Relaxed point defects in SrGeO3 (Pm-3m)

Each is one defect in a periodic cell, named by the atoms that it adds and removes. Nearby atoms may have rearranged, and its site needn't be the most stable one. Unless it was free, the lattice is the bulk crystal's, which may come from another functional.

O in place of one Sr atom (Ge16O49Sr15, charge -2), loosely relaxed in r2SCAN:
80
Lattice="7.6058 7.6058 0 7.6058 0 -7.6058 0 7.6058 -7.6058" pbc="T T T"
Ge 7.632 7.647 -15.176
Ge 11.348 11.368 -15.174
O 7.45 7.566 -13.312
O 8.848 10 -13.308
O 11.379 11.534 -13.31
Sr 13.301 13.295 -13.311
O 7.63 5.699 -11.478
Ge 11.347 7.65 -11.451
O 13.291 11.431 -11.5
Ge 7.631 7.649 -11.447
O 9.486 7.575 -11.395
O 11.475 9.509 -11.386
Ge 7.645 11.358 -11.354
Ge 11.349 11.368 -11.447
Ge 15.193 11.413 -11.412
O 11.373 13.306 -11.352
Ge 11.413 15.201 -11.405
O 5.703 7.561 -11.341
O 7.463 9.496 -11.167
O 9.506 11.468 -11.148
O 7.468 3.915 -9.522
Sr 5.672 5.719 -9.51
Sr 9.517 5.727 -9.542
O 7.643 7.477 -9.478
O 11.346 7.648 -9.513
O 3.742 7.651 -9.502
Sr 5.667 9.488 -9.466
Sr 9.51 9.484 -9.522
Sr 13.273 9.488 -9.537
O 11.542 11.368 -9.48
O 7.465 11.517 -9.493
Sr 9.517 13.329 -9.482
O 7.493 1.889 -7.857
O 9.504 3.894 -7.855
Ge 7.644 3.752 -7.658
O 11.415 5.697 -7.662
O 13.303 7.6 -7.675
O 7.62 9.504 -7.692
O 9.496 11.41 -7.71
Ge 3.807 3.805 -7.602
O 3.809 5.712 -7.636
O 1.882 7.54 -7.618
O 5.689 7.609 -7.638
Ge 7.593 7.59 -7.601
Ge 11.412 7.594 -7.609
Ge 3.743 7.651 -7.562
O 3.836 9.51 -7.631
Ge 7.589 11.412 -7.602
O 9.504 7.583 -7.536
O 11.397 9.5 -7.547
O 5.691 11.385 -7.513
O 7.585 13.307 -7.539
O 5.729 3.793 -7.413
O 7.585 5.666 -7.436
Sr 5.767 1.876 -5.701
O 7.941 3.551 -5.703
O 3.66 3.854 -5.706
Sr 1.873 5.75 -5.707
Sr 5.66 5.739 -5.703
Sr 9.528 5.679 -5.707
O 3.881 7.525 -5.703
O 11.469 7.552 -5.704
O 7.541 7.714 -5.705
Sr 5.651 9.521 -5.7
Sr 9.505 9.502 -5.707
O 7.695 11.327 -5.703
O 5.726 3.83 -3.993
O 7.623 5.666 -3.969
O 3.837 1.893 -3.869
O 9.5 7.631 -3.871
Ge 3.807 3.803 -3.808
O 3.771 5.711 -3.775
O 5.69 7.572 -3.766
Ge 7.593 7.592 -3.807
O 1.895 3.757 -3.697
O 7.571 9.507 -3.717
Sr 1.902 1.879 -1.881
O 3.932 3.761 -1.927
Sr 5.671 5.718 -1.901
O 7.645 7.476 -1.929

O in place of one Sr atom (Ge16O49Sr15, charge -1, atomic moments summing to 0.9 μB), loosely relaxed in r2SCAN:
80
Lattice="7.6058 7.6058 0 7.6058 0 -7.6058 0 7.6058 -7.6058" pbc="T T T"
Ge 7.633 7.645 -15.185
Ge 11.354 11.368 -15.183
O 7.5 7.718 -13.312
O 8.951 10.043 -13.31
O 11.281 11.501 -13.31
Sr 13.29 13.317 -13.311
O 7.617 5.713 -11.547
Ge 11.351 7.65 -11.454
O 13.281 11.441 -11.544
O 5.699 7.575 -11.36
Ge 7.631 7.644 -11.437
O 9.492 7.574 -11.382
O 11.479 9.506 -11.387
Ge 11.354 11.368 -11.436
Ge 15.19 11.415 -11.432
O 11.37 13.306 -11.355
Ge 11.404 15.202 -11.402
Ge 7.628 11.373 -11.274
O 7.51 9.504 -11.153
O 9.499 11.44 -11.138
O 7.437 3.961 -9.56
Sr 5.655 5.737 -9.521
Sr 9.518 5.723 -9.546
O 7.628 7.439 -9.478
O 3.754 7.642 -9.508
O 11.36 7.642 -9.508
Sr 5.669 9.479 -9.467
Sr 9.521 9.472 -9.514
Sr 13.277 9.479 -9.533
O 11.563 11.368 -9.477
O 7.433 11.563 -9.457
Sr 9.519 13.326 -9.481
O 7.55 1.897 -7.874
O 9.495 3.873 -7.865
Ge 7.628 3.766 -7.741
O 11.411 5.697 -7.656
O 13.302 7.618 -7.657
O 7.61 9.506 -7.721
O 9.492 11.423 -7.72
Ge 3.801 3.805 -7.602
O 3.822 5.701 -7.645
O 1.889 7.533 -7.629
Ge 3.746 7.649 -7.56
O 5.69 7.6 -7.641
Ge 7.588 7.592 -7.601
Ge 11.405 7.596 -7.612
O 3.832 9.507 -7.63
Ge 7.585 11.416 -7.583
O 9.497 7.584 -7.547
O 11.386 9.505 -7.544
O 5.681 11.395 -7.468
O 7.573 13.322 -7.47
O 5.755 3.771 -7.402
O 7.592 5.642 -7.402
Sr 5.686 1.865 -5.697
O 7.992 3.406 -5.702
O 3.67 3.852 -5.705
Sr 5.654 5.743 -5.705
Sr 9.532 5.712 -5.711
Sr 1.89 5.762 -5.708
O 3.869 7.524 -5.703
O 11.448 7.552 -5.703
O 7.542 7.724 -5.705
Sr 5.633 9.507 -5.7
Sr 9.503 9.5 -5.705
O 7.708 11.291 -5.703
O 5.75 3.813 -4.006
O 7.633 5.64 -4.007
O 3.823 1.897 -3.862
O 9.493 7.627 -3.864
Ge 3.802 3.806 -3.807
O 3.782 5.704 -3.766
O 5.693 7.56 -3.763
Ge 7.588 7.594 -3.807
O 1.891 3.77 -3.687
O 7.563 9.508 -3.688
Sr 1.918 1.869 -1.894
O 3.955 3.765 -1.928
Sr 5.654 5.737 -1.886
O 7.631 7.437 -1.929

O in place of one Ge atom (Ge15O49Sr16, charge -2), loosely relaxed in r2SCAN:
80
Lattice="7.6058 7.6058 0 7.6058 0 -7.6058 0 7.6058 -7.6058" pbc="T T T"
Sr 9.514 9.448 -13.427
Sr 13.347 13.285 -13.408
O 7.782 7.439 -13.291
O 11.504 11.474 -13.31
O 5.72 7.702 -11.576
O 7.485 5.722 -11.453
O 7.678 9.474 -11.491
O 11.299 9.499 -11.525
O 9.524 11.465 -11.488
O 9.471 7.505 -11.39
Ge 7.627 11.41 -11.427
Ge 11.42 11.397 -11.412
O 11.522 13.289 -11.374
Ge 11.425 15.195 -11.422
Ge 7.581 7.607 -11.326
O 13.319 11.283 -11.32
O 3.98 7.654 -9.558
Sr 9.532 9.528 -9.562
O 7.674 11.337 -9.569
O 7.688 3.885 -9.527
Sr 5.681 5.655 -9.522
Sr 9.533 5.683 -9.537
O 7.504 7.595 -9.483
O 11.417 7.699 -9.533
Sr 5.674 9.552 -9.525
O 11.37 11.308 -9.532
Sr 13.447 9.391 -9.425
Sr 9.39 13.426 -9.4
O 7.705 2.067 -7.693
O 5.713 3.863 -7.658
O 3.786 5.65 -7.701
O 11.282 5.702 -7.685
O 2.078 7.634 -7.662
O 9.478 7.721 -7.687
O 5.664 11.458 -7.713
Ge 7.619 3.869 -7.595
O 7.682 5.731 -7.57
O 13.164 7.393 -7.636
Ge 3.841 7.601 -7.619
Ge 7.597 7.618 -7.588
Ge 11.347 7.609 -7.597
O 7.494 9.507 -7.635
O 9.548 11.243 -7.564
Ge 7.615 11.367 -7.615
Ge 11.417 11.393 -7.645
O 7.668 13.127 -7.607
O 9.543 3.808 -7.528
O 5.712 7.518 -7.515
O 3.916 9.524 -7.543
O 11.519 9.503 -7.537
O 7.104 0.452 -6.714
Sr 1.9 5.702 -5.865
Sr 5.615 2.037 -5.661
O 7.544 3.8 -5.695
O 3.854 3.886 -5.702
Sr 5.685 5.705 -5.673
Sr 9.536 5.691 -5.672
O 3.779 7.5 -5.678
O 7.686 7.648 -5.701
O 11.327 7.557 -5.704
Sr 5.694 9.517 -5.679
Sr 9.512 9.519 -5.675
O 7.528 11.335 -5.685
O 3.738 1.922 -3.875
O 1.897 3.934 -3.912
O 7.556 5.677 -3.878
O 5.689 7.689 -3.895
Ge 3.781 3.823 -3.786
O 9.566 7.522 -3.771
Ge 3.814 7.602 -3.816
Ge 7.614 7.608 -3.817
O 7.724 9.531 -3.795
Ge 7.611 11.4 -3.812
O 5.7 3.743 -3.745
O 3.9 5.704 -3.694
O 7.584 7.58 -2.049
O 3.689 3.707 -1.918
Sr 1.84 1.769 -1.831
Sr 5.845 5.768 -1.848
Ge 3.808 3.803 -0.022

O in place of one Ge atom (Ge15O49Sr16, charge -4), loosely relaxed in r2SCAN:
80
Lattice="7.6058 7.6058 0 7.6058 0 -7.6058 0 7.6058 -7.6058" pbc="T T T"
Sr 9.452 9.345 -13.383
Sr 13.432 13.399 -13.444
O 11.309 11.236 -13.313
O 7.558 7.497 -13.112
O 11.534 13.273 -11.6
O 7.701 9.531 -11.49
O 9.55 7.533 -11.422
Ge 7.616 7.58 -11.359
O 13.302 11.318 -11.442
Ge 7.616 11.389 -11.419
Ge 11.406 11.397 -11.411
Ge 11.409 15.166 -11.406
O 5.687 7.663 -11.284
O 11.369 9.502 -11.292
O 9.518 11.497 -11.347
O 7.574 5.659 -11.209
Sr 9.576 5.648 -9.566
Sr 5.665 5.67 -9.58
O 7.585 3.655 -9.539
O 3.785 7.418 -9.547
O 11.342 7.487 -9.534
O 7.683 7.767 -9.497
Sr 13.384 9.331 -9.504
Sr 5.688 9.528 -9.521
Sr 9.559 9.538 -9.532
O 7.571 11.238 -9.514
O 11.408 11.544 -9.524
Sr 9.373 13.405 -9.37
O 7.799 5.764 -7.781
O 9.469 3.691 -7.682
O 5.726 7.472 -7.681
O 3.909 9.492 -7.732
O 11.53 9.551 -7.741
O 7.634 13.137 -7.656
O 8.05 1.308 -7.59
Ge 3.833 3.802 -7.604
Ge 7.578 3.946 -7.622
O 5.688 4.178 -7.616
O 2.11 7.541 -7.581
O 13.159 7.507 -7.626
Ge 3.854 7.554 -7.604
Ge 7.626 7.617 -7.613
Ge 11.399 7.597 -7.61
O 9.524 7.756 -7.553
O 9.527 11.238 -7.608
Ge 3.778 11.373 -7.607
Ge 7.613 11.368 -7.602
O 6.979 2.25 -7.536
O 11.249 5.65 -7.505
O 7.491 9.485 -7.457
O 5.659 11.424 -7.542
O 3.695 5.636 -7.439
Sr 1.762 5.807 -5.821
Sr 5.73 1.733 -5.659
O 3.835 3.619 -5.688
O 7.666 3.942 -5.714
Sr 9.541 5.651 -5.674
O 7.56 7.437 -5.729
O 3.909 7.698 -5.681
O 11.417 7.708 -5.678
Sr 5.668 9.531 -5.675
Sr 9.545 9.531 -5.676
O 7.632 11.478 -5.661
Sr 5.655 5.668 -5.64
O 7.656 9.488 -3.981
O 3.833 5.66 -3.911
O 9.536 7.491 -3.903
Ge 7.611 7.57 -3.855
O 5.705 3.685 -3.839
O 1.919 3.816 -3.784
Ge 3.809 3.773 -3.805
Ge 3.807 7.576 -3.81
O 5.67 7.617 -3.815
Ge 7.611 11.381 -3.795
O 3.737 1.871 -3.667
O 7.518 5.635 -3.747
O 7.62 7.607 -2.098
O 3.866 3.902 -1.907
Sr 1.837 1.723 -1.839
Sr 5.833 5.792 -1.782

O in place of one Ge atom (Ge15O49Sr16, charge -1, atomic moments summing to 0.9 μB), loosely relaxed in r2SCAN:
80
Lattice="7.6058 7.6058 0 7.6058 0 -7.6058 0 7.6058 -7.6058" pbc="T T T"
Sr 9.504 9.486 -13.391
Sr 13.324 13.291 -13.383
O 7.785 7.441 -13.295
O 11.487 11.455 -13.316
O 5.722 7.687 -11.563
O 7.507 5.721 -11.469
O 7.663 9.474 -11.481
O 11.318 9.498 -11.51
O 9.521 11.454 -11.475
O 9.476 7.522 -11.403
Ge 7.622 11.406 -11.425
Ge 11.419 11.395 -11.41
O 11.502 13.289 -11.383
Ge 11.425 15.2 -11.422
Ge 7.585 7.606 -11.325
O 13.316 11.301 -11.342
O 3.961 7.64 -9.55
Sr 9.542 9.523 -9.56
O 7.666 11.343 -9.559
O 7.668 3.891 -9.531
Sr 5.688 5.651 -9.536
Sr 9.535 5.686 -9.539
O 7.521 7.585 -9.485
O 11.415 7.681 -9.532
Sr 5.68 9.539 -9.542
O 11.372 11.33 -9.527
Sr 9.412 13.389 -9.468
Sr 13.44 9.392 -9.422
O 7.706 2.071 -7.701
O 3.757 5.668 -7.694
O 11.305 5.701 -7.671
O 2.08 7.679 -7.653
O 9.487 7.701 -7.675
O 5.674 11.417 -7.682
Ge 11.393 3.822 -7.627
O 5.701 3.875 -7.648
Ge 7.612 3.87 -7.598
O 7.674 5.728 -7.567
O 13.169 7.401 -7.636
Ge 3.87 7.569 -7.622
Ge 7.608 7.609 -7.59
Ge 11.353 7.612 -7.596
O 3.879 9.513 -7.564
O 7.52 9.495 -7.637
Ge 7.636 11.343 -7.616
O 9.54 11.292 -7.57
Ge 11.419 11.396 -7.641
O 7.618 13.127 -7.607
O 9.537 3.816 -7.545
O 5.721 7.53 -7.529
O 11.495 9.51 -7.547
O 7.112 0.453 -6.714
Sr 1.91 5.687 -5.803
Sr 5.613 2.033 -5.67
O 7.555 3.795 -5.694
O 3.843 3.881 -5.705
Sr 5.696 5.701 -5.666
Sr 9.531 5.691 -5.673
O 3.789 7.516 -5.69
O 7.676 7.645 -5.702
O 11.336 7.566 -5.702
Sr 5.698 9.509 -5.672
Sr 9.517 9.519 -5.673
O 7.545 11.336 -5.693
O 3.753 1.921 -3.862
O 1.9 3.906 -3.889
O 7.571 5.674 -3.87
O 5.691 7.67 -3.879
Ge 3.785 3.822 -3.786
O 5.701 3.753 -3.757
O 9.564 7.54 -3.779
Ge 3.813 7.601 -3.817
Ge 7.615 7.607 -3.825
O 7.703 9.528 -3.795
Ge 7.61 11.4 -3.812
O 3.88 5.704 -3.721
O 7.604 7.567 -2.049
Sr 1.845 1.803 -1.852
O 3.723 3.725 -1.912
Sr 5.824 5.767 -1.861

O in place of one Ge atom (Ge15O49Sr16, charge -3, atomic moments summing to 0.9 μB), loosely relaxed in r2SCAN:
80
Lattice="7.6058 7.6058 0 7.6058 0 -7.6058 0 7.6058 -7.6058" pbc="T T T"
Sr 9.453 9.363 -13.358
Sr 13.437 13.415 -13.437
O 11.259 11.259 -13.313
O 7.557 7.529 -13.14
O 9.546 7.557 -11.46
O 7.672 9.547 -11.497
O 13.307 11.351 -11.499
O 11.505 13.271 -11.538
Ge 7.612 7.587 -11.378
Ge 7.61 11.403 -11.417
Ge 11.408 11.397 -11.411
Ge 11.407 15.157 -11.407
O 5.689 7.633 -11.272
O 11.371 9.505 -11.331
O 9.519 11.489 -11.297
O 7.587 5.646 -11.198
Sr 9.578 5.675 -9.562
O 7.496 3.591 -9.477
Sr 5.66 5.65 -9.54
O 3.751 7.468 -9.545
O 11.306 7.533 -9.529
O 7.713 7.757 -9.513
Sr 5.7 9.534 -9.53
Sr 9.544 9.541 -9.54
O 7.517 11.274 -9.521
O 11.497 11.459 -9.514
Sr 13.351 9.347 -9.443
Sr 9.377 13.398 -9.386
O 7.876 1.135 -7.923
O 7.742 5.753 -7.797
O 9.484 3.636 -7.734
O 5.733 7.508 -7.724
O 3.915 9.498 -7.724
O 11.468 9.535 -7.663
O 9.527 11.294 -7.679
Ge 7.614 3.937 -7.614
O 13.15 7.544 -7.64
Ge 3.859 7.588 -7.609
Ge 7.62 7.625 -7.625
Ge 11.384 7.588 -7.606
Ge 3.793 11.38 -7.605
Ge 7.605 11.388 -7.603
Ge 11.415 11.398 -7.604
O 7.63 13.158 -7.643
O 5.711 3.94 -7.52
O 11.245 5.649 -7.531
O 3.783 5.656 -7.519
O 2.092 7.571 -7.542
O 9.509 7.711 -7.523
O 7.521 9.503 -7.482
O 5.663 11.429 -7.488
O 7.332 2.121 -7.198
Sr 1.786 5.803 -5.817
O 3.717 3.712 -5.687
O 7.717 3.989 -5.72
Sr 5.655 5.668 -5.657
Sr 9.553 5.685 -5.658
O 7.516 7.465 -5.739
O 11.432 7.648 -5.672
O 3.938 7.679 -5.693
Sr 5.676 9.536 -5.681
Sr 9.53 9.532 -5.688
O 7.706 11.47 -5.657
Sr 5.629 1.765 -5.626
O 7.634 9.494 -3.957
O 5.697 3.723 -3.911
O 3.815 5.678 -3.885
O 9.53 7.535 -3.925
Ge 7.601 7.58 -3.87
Ge 3.806 3.798 -3.8
O 7.53 5.651 -3.767
Ge 3.804 7.585 -3.81
O 5.664 7.622 -3.773
Ge 7.602 11.377 -3.789
O 3.778 1.882 -3.723
O 1.908 3.779 -3.672
O 7.636 7.566 -2.111
Sr 1.92 1.772 -1.953
O 3.92 3.886 -1.909
Sr 5.828 5.791 -1.78

O in place of one Ge atom (Ge15O49Sr16, charge +1, atomic moments summing to 0.8 μB), loosely relaxed in r2SCAN:
80
Lattice="7.6058 7.6058 0 7.6058 0 -7.6058 0 7.6058 -7.6058" pbc="T T T"
Sr 13.365 13.351 -13.361
O 11.388 11.373 -13.306
Sr 9.512 9.514 -13.239
O 7.574 7.555 -13.075
Ge 7.603 3.796 -11.398
Ge 3.81 7.595 -11.386
O 7.661 9.537 -11.363
O 11.357 9.51 -11.393
O 13.311 11.339 -11.392
Ge 11.417 11.413 -11.403
O 9.51 11.465 -11.398
O 11.473 13.301 -11.424
O 7.556 5.656 -11.263
Ge 7.601 7.593 -11.303
O 9.548 7.551 -11.348
O 5.658 7.651 -11.266
O 7.612 3.676 -9.458
Sr 5.674 5.656 -9.534
Sr 9.564 5.682 -9.549
O 11.459 7.576 -9.52
O 7.646 7.668 -9.48
Sr 13.326 9.444 -9.506
Sr 9.55 9.543 -9.525
Sr 5.688 9.562 -9.529
O 7.596 11.416 -9.513
O 11.421 11.445 -9.497
Sr 9.446 13.34 -9.491
O 3.682 7.576 -9.438
O 7.771 5.753 -7.653
O 7.92 0.409 -7.574
O 7.539 1.725 -7.625
O 9.492 3.632 -7.615
O 5.762 3.848 -7.608
Ge 11.397 3.799 -7.608
Ge 7.648 3.954 -7.614
O 3.676 5.745 -7.581
O 11.24 5.672 -7.592
O 5.788 7.472 -7.609
O 13.148 7.52 -7.558
Ge 3.995 7.602 -7.605
Ge 7.649 7.627 -7.609
Ge 11.353 7.599 -7.618
O 9.514 7.741 -7.603
O 1.642 7.875 -7.648
O 3.862 9.457 -7.631
O 7.509 9.508 -7.568
O 11.486 9.525 -7.633
O 9.527 11.297 -7.605
O 5.661 11.43 -7.6
Ge 7.612 11.361 -7.598
Ge 11.398 11.388 -7.608
O 7.652 13.164 -7.624
O 7.624 3.722 -5.765
O 3.687 7.624 -5.773
Sr 5.727 1.838 -5.715
O 3.821 3.79 -5.718
Sr 1.848 5.734 -5.717
Sr 5.678 5.652 -5.679
Sr 9.551 5.673 -5.67
O 7.64 7.579 -5.737
O 11.444 7.611 -5.695
Sr 9.549 9.543 -5.692
Sr 5.678 9.558 -5.686
O 7.599 11.467 -5.691
O 7.552 5.655 -3.895
Ge 7.586 7.596 -3.908
O 9.552 7.553 -3.875
O 5.654 7.654 -3.941
O 7.664 9.535 -3.907
O 3.757 1.903 -3.784
O 5.708 3.738 -3.826
Ge 3.814 3.807 -3.811
Ge 7.604 3.798 -3.815
O 1.907 3.858 -3.811
O 3.864 5.695 -3.837
Ge 3.801 7.595 -3.817
O 7.588 7.593 -2.135
Sr 1.906 1.914 -1.984
O 3.803 3.809 -1.909
Sr 5.768 5.749 -1.84

Sr in place of one O atom (Ge16O47Sr17, charge +2), loosely relaxed in r2SCAN:
80
Lattice="7.6058 7.6058 0 7.6058 0 -7.6058 0 7.6058 -7.6058" pbc="T T T"
O 7.547 7.607 -13.354
O 11.402 11.412 -13.296
Sr 13.264 13.267 -13.269
Sr 9.509 9.728 -13.092
O 9.504 7.588 -11.63
O 7.577 5.692 -11.419
Ge 7.62 7.608 -11.401
Ge 11.393 7.609 -11.401
O 7.617 9.523 -11.41
O 11.394 9.523 -11.39
O 9.509 11.438 -11.383
Ge 11.428 11.419 -11.4
O 13.31 11.386 -11.433
Ge 15.191 11.403 -11.412
O 11.446 13.311 -11.402
O 5.711 7.627 -11.293
Sr 9.509 13.158 -9.661
Sr 5.766 5.633 -9.584
O 7.577 3.779 -9.515
Sr 9.511 5.672 -9.539
O 3.655 7.614 -9.452
O 7.806 7.614 -9.522
O 11.184 7.598 -9.528
Sr 9.507 9.537 -9.5
Sr 5.756 9.556 -9.55
Sr 13.265 9.556 -9.543
O 7.572 11.418 -9.512
O 11.446 11.436 -9.504
O 13.076 7.448 -7.865
O 5.945 7.357 -7.791
O 7.569 1.869 -7.577
O 9.516 3.589 -7.627
Ge 3.804 3.809 -7.605
Ge 7.623 3.81 -7.605
Ge 11.398 3.814 -7.606
O 5.709 3.936 -7.579
O 7.831 5.682 -7.618
O 11.227 5.697 -7.599
O 3.622 5.757 -7.583
Ge 4.279 7.597 -7.622
Ge 7.726 7.6 -7.608
Ge 11.296 7.609 -7.611
Ge 14.742 7.588 -7.617
O 3.869 9.461 -7.606
O 7.497 9.498 -7.604
O 11.507 9.514 -7.623
Ge 7.603 11.402 -7.606
O 9.505 11.358 -7.621
O 5.7 11.512 -7.586
O 7.74 13.362 -7.6
Sr 1.91 7.678 -7.531
O 9.51 7.762 -7.445
Sr 5.673 1.956 -5.658
O 3.797 3.794 -5.704
O 7.625 3.828 -5.693
Sr 5.753 5.673 -5.655
Sr 9.512 5.714 -5.679
O 3.853 7.633 -5.746
O 7.51 7.591 -5.703
O 11.529 7.61 -5.714
Sr 9.51 9.534 -5.68
Sr 5.735 9.558 -5.651
O 7.605 11.408 -5.699
Sr 1.899 5.503 -5.545
O 9.516 7.592 -3.858
Ge 3.81 0.003 -3.808
O 3.806 1.908 -3.803
O 1.903 3.816 -3.793
Ge 3.825 3.802 -3.81
O 5.706 3.783 -3.829
Ge 7.588 3.813 -3.796
O 3.834 5.697 -3.829
O 7.571 5.707 -3.775
Ge 7.607 7.609 -3.803
O 7.615 9.512 -3.814
O 5.7 7.633 -3.679
Sr 1.906 2.067 -2.108
Sr 5.648 5.632 -1.97
O 3.834 3.794 -1.918
O 7.781 7.63 -1.849

Sr in place of one O atom (Ge16O47Sr17, charge +4), loosely relaxed in r2SCAN:
80
Lattice="7.6058 7.6058 0 7.6058 0 -7.6058 0 7.6058 -7.6058" pbc="T T T"
O 7.346 7.561 -13.381
O 11.411 11.437 -13.322
Sr 13.289 13.262 -13.279
Sr 9.516 9.968 -13.087
O 9.499 7.598 -11.898
O 7.64 5.657 -11.392
Ge 7.62 7.606 -11.433
O 7.648 9.55 -11.447
O 11.353 9.561 -11.373
O 13.313 11.393 -11.432
Ge 15.186 11.358 -11.381
Ge 11.439 11.458 -11.377
O 11.463 13.326 -11.448
O 5.735 7.613 -11.252
O 9.507 11.534 -11.339
Sr 5.795 5.636 -9.592
O 7.9 7.633 -9.587
O 11.105 7.58 -9.596
Sr 5.787 9.557 -9.572
Sr 13.24 9.566 -9.576
Sr 9.507 13.27 -9.587
O 7.555 3.7 -9.482
Sr 9.512 5.643 -9.532
O 3.646 7.562 -9.488
Sr 9.507 9.567 -9.508
O 7.561 11.446 -9.489
O 11.46 11.522 -9.478
O 13.079 7.553 -7.964
O 5.938 7.511 -7.923
O 7.725 5.7 -7.687
Ge 4.246 7.596 -7.745
Ge 14.765 7.599 -7.726
O 11.438 9.506 -7.692
O 9.517 3.716 -7.635
Ge 7.617 3.839 -7.61
O 5.705 3.866 -7.557
Ge 11.402 3.851 -7.612
O 11.318 5.713 -7.619
Ge 7.722 7.604 -7.641
Ge 11.3 7.61 -7.645
O 3.669 9.348 -7.598
O 7.57 9.505 -7.62
O 5.699 11.45 -7.582
Ge 7.606 11.38 -7.612
O 9.51 11.397 -7.619
Ge 11.41 11.367 -7.611
O 7.794 13.441 -7.584
O 7.732 1.765 -7.496
O 3.579 5.875 -7.498
O 9.51 7.68 -7.438
Sr 1.903 7.62 -6.738
Sr 5.701 1.945 -5.671
O 3.782 3.718 -5.714
O 7.636 3.9 -5.71
Sr 5.715 5.677 -5.67
Sr 9.51 5.767 -5.699
O 7.472 7.571 -5.729
O 11.559 7.637 -5.734
O 4.052 7.654 -5.746
Sr 9.507 9.459 -5.683
Sr 5.72 9.552 -5.676
O 7.605 11.372 -5.712
Sr 1.895 5.25 -5.496
O 9.511 7.591 -3.894
O 3.836 1.88 -3.777
Ge 3.836 3.754 -3.779
O 5.708 3.789 -3.843
Ge 7.579 3.853 -3.776
O 3.783 5.66 -3.849
O 7.548 5.729 -3.76
Ge 3.793 7.61 -3.832
Ge 7.589 7.606 -3.829
Ge 11.435 7.603 -3.834
O 7.589 9.486 -3.836
O 1.905 3.701 -3.73
O 5.687 7.624 -3.633
Sr 1.911 1.945 -1.987
Sr 5.621 5.636 -1.987
O 3.855 3.76 -1.883
O 7.799 7.651 -1.848

Ge in place of one O atom (Ge17O47Sr16, charge +2), loosely relaxed in r2SCAN:
80
Lattice="7.6058 7.6058 0 7.6058 0 -7.6058 0 7.6058 -7.6058" pbc="T T T"
O 11.423 11.327 -13.351
Sr 9.544 9.551 -13.266
Sr 13.296 13.228 -13.29
O 7.295 7.585 -13.103
O 9.48 7.588 -11.514
O 9.554 11.327 -11.492
O 13.347 11.321 -11.496
Ge 11.478 11.352 -11.466
O 11.487 13.254 -11.488
Ge 7.613 3.811 -11.401
Ge 3.824 7.604 -11.417
Ge 11.417 7.599 -11.391
O 7.607 9.526 -11.428
O 11.417 9.469 -11.443
O 7.546 5.71 -11.347
Ge 7.57 7.622 -11.288
O 5.671 7.672 -11.119
Sr 9.65 12.999 -9.809
Sr 13.31 9.523 -9.581
O 11.494 11.356 -9.563
O 7.542 3.777 -9.501
Sr 5.706 5.677 -9.536
Sr 9.527 5.731 -9.491
O 3.577 7.531 -9.546
O 11.311 7.616 -9.501
O 7.753 7.663 -9.455
Sr 9.544 9.471 -9.538
Sr 5.725 9.562 -9.464
O 7.651 11.364 -9.523
Ge 1.376 7.189 -8.038
O 13.231 7.413 -7.785
O 5.717 7.49 -7.719
O 3.805 9.475 -7.67
O 9.578 11.142 -7.668
O 7.965 13.241 -7.665
O 9.478 3.684 -7.622
Ge 3.827 3.795 -7.604
Ge 11.411 3.819 -7.611
Ge 7.566 3.925 -7.591
O 3.567 5.672 -7.64
O 11.3 5.708 -7.551
O 7.76 5.756 -7.644
Ge 3.887 7.563 -7.647
Ge 7.635 7.628 -7.586
Ge 11.38 7.629 -7.58
O 7.492 9.502 -7.555
O 11.654 9.517 -7.587
Ge 7.7 11.366 -7.615
O 5.765 11.525 -7.596
O 7.254 2.117 -7.528
O 5.667 4.111 -7.546
O 9.532 7.746 -7.472
Ge 7.165 0.398 -7.2
O 3.756 3.831 -5.659
O 7.604 3.883 -5.683
Sr 9.526 5.676 -5.741
O 3.807 7.589 -5.734
O 7.495 7.573 -5.716
O 11.647 7.66 -5.69
Sr 5.727 9.488 -5.712
Sr 9.535 9.531 -5.686
O 7.7 11.457 -5.706
Sr 5.707 5.744 -5.646
Sr 5.579 2.09 -5.51
Sr 1.936 5.624 -5.545
O 9.575 7.541 -4.067
Ge 3.809 3.843 -3.763
O 5.701 3.834 -3.765
Ge 7.608 3.795 -3.813
O 3.848 5.73 -3.788
O 7.645 5.69 -3.769
Ge 7.699 7.596 -3.847
O 7.704 9.506 -3.833
O 3.759 1.946 -3.743
O 1.908 3.89 -3.72
O 5.767 7.623 -3.687
Sr 1.939 2.065 -1.993
O 7.963 7.621 -1.969
O 3.841 3.862 -1.875
Sr 5.773 5.688 -1.92
